Relaxed structures: P63/mmc MoTe2(0001) on P-3m1 MgCl2(0001)

1 cell of MoTe2(0001) on 1 of MgCl2(0001), with [1-210] along [11-20]; the film is strained by +1.9% and +1.9% in the plane and −1.3% along its normal. The learned potential PET-MAD placed the film on the substrate, for up to three pairs of terminations. DFT then relaxed up to 6 Å on each side of the interface, with the rest of the substrate held and the rest of the film rigid, and the same atoms of each slab alone.

The interface (8 Cl, 4 Mg, 4 Mo and 8 Te atoms), relaxed in r2SCAN+rVV10:
24
Lattice="3.6148 0 0 -1.8074 3.1305 0 0 0 61.44" pbc="T T F"
Cl 1.804 1.04 6.762
Mg 1.801 3.126 8.14
Cl -0.005 2.082 9.505
Cl 1.807 1.044 12.598
Mg 0 0 13.964
Cl 0 2.087 15.33
Cl 1.807 1.044 18.443
Mg 0 0 19.809
Cl 0 2.087 21.175
Cl 1.781 1.058 24.203
Mg 3.587 0.015 25.571
Cl -0.028 2.103 26.939
Te 3.565 0.03 30.331
Mo 1.757 1.074 32.096
Te 3.565 0.03 33.866
Te 1.749 1.076 37.294
Mo 3.556 0.032 39.069
Te 1.749 1.075 40.843
Te 3.554 0.035 44.328
Mo 1.747 1.079 46.103
Te 3.555 0.035 47.877
Te 1.746 1.072 51.254
Mo 3.55 0.031 53.023
Te 1.746 1.076 54.793

The slab of P-3m1 MgCl2(0001) alone (8 Cl and 4 Mg atoms), relaxed in r2SCAN+rVV10:
12
Lattice="3.6148 0 0 -1.8074 3.1305 0 0 0 33.6" pbc="T T F"
Cl 1.804 1.04 6.683
Mg 1.801 3.126 8.061
Cl -0.005 2.082 9.425
Cl 1.807 1.044 12.519
Mg 0 0 13.885
Cl 0 2.087 15.251
Cl 1.807 1.044 18.363
Mg 0 0 19.73
Cl 0 2.087 21.096
Cl 1.809 1.046 24.176
Mg 0 0.004 25.545
Cl 0.001 2.09 26.917

The strained slab of P63/mmc MoTe2(0001) alone (4 Mo and 8 Te atoms), relaxed in r2SCAN+rVV10:
12
Lattice="3.6148 0 0 -1.8074 3.1305 0 0 0 38.4" pbc="T T F"
Te 3.533 0.044 6.99
Mo 1.724 1.089 8.759
Te 3.532 0.045 10.53
Te 1.73 1.087 13.912
Mo 3.538 0.043 15.687
Te 1.73 1.086 17.461
Te 3.536 0.046 20.945
Mo 1.728 1.09 22.72
Te 3.536 0.045 24.495
Te 1.727 1.083 27.871
Mo 3.532 0.042 29.641
Te 1.727 1.087 31.41
